Relaxed crystal structures

LuAgSe2 (P212121), relaxed in r2SCAN:
{"group": "P2_12_12_1", "cell": {"a": 4.142, "b": 6.814, "c": 13.56}, "sites": [["Ag", "4a", 0.0139, 0.2085, 0.3768], ["Lu", "4a", 0.2281, 0.7109, 0.3712], ["Se", "4a", 0.2271, 0.5844, 0.7259], ["Se", "4a", 0.2321, 0.9828, 0.528]]}

LuCuMgS3 (Cmcm), relaxed in r2SCAN:
{"group": "Cmcm", "cell": {"a": 3.647, "b": 12.131, "c": 9.65}, "sites": [["Lu", "4c", 0, 0.7616, 0.25], ["Mg", "4a", 0, 0, 0], ["Cu", "4c", 0, 0.4823, 0.25], ["S", "4c", 0, 0.0973, 0.25], ["S", "8f", 0, 0.3572, 0.0712]]}

LuCu2BS4 (I-42m), relaxed in r2SCAN:
{"group": "I-42m", "cell": {"a": 6.06, "c": 6.976}, "sites": [["Lu", "2a", 0, 0, 0], ["Cu", "4d", 0, 0.5, 0.25], ["B", "2b", 0, 0, 0.5], ["S", "8i", 0.184, 0.184, 0.3445]]}

LuAgS2 (I41md), relaxed in r2SCAN:
{"group": "I4_1md", "cell": {"a": 5.335, "c": 11.826}, "sites": [["Lu", "4a", 0, 0, 0], ["Ag", "4a", 0, 0, 0.4639], ["S", "4a", 0, 0, 0.2288], ["S", "4a", 0, 0, 0.7753]]}

LuCuBeS3 (Cmc21), relaxed in r2SCAN:
{"group": "Cmc2_1", "cell": {"a": 3.741, "b": 19.458, "c": 6.132}, "sites": [["Lu", "4a", 0, 0.6692, 0], ["Be", "4a", 0, 0.8853, 0.0924], ["Cu", "4a", 0, 0.4561, 0.8197], ["S", "4a", 0, 0.1104, 0.2462], ["S", "4a", 0, 0.786, 0.2317], ["S", "4a", 0, 0.4341, 0.2078]]}

CuAlS2 (P63mc), relaxed in r2SCAN:
{"group": "P6_3mc", "cell": {"a": 3.507, "c": 12.342}, "sites": [["Cu", "2a", 0, 0, 0], ["Al", "2b", "1/3", "2/3", 0.2236], ["S", "2a", 0, 0, 0.3223], ["S", "2b", "1/3", "2/3", 0.6043]]}

LuCuMg3S5 (Imm2), relaxed in r2SCAN:
{"group": "Imm2", "cell": {"a": 3.766, "b": 5.177, "c": 18.837}, "sites": [["Lu", "2a", 0, 0, 0], ["Mg", "2a", 0, 0, 0.2081], ["Cu", "2a", 0, 0, 0.3732], ["Mg", "2a", 0, 0, 0.6069], ["Mg", "2a", 0, 0, 0.8023], ["S", "2b", 0, 0.5, 0.0158], ["S", "2b", 0, 0.5, 0.2066], ["S", "2b", 0, 0.5, 0.402], ["S", "2b", 0, 0.5, 0.6062], ["S", "2b", 0, 0.5, 0.8016]]}
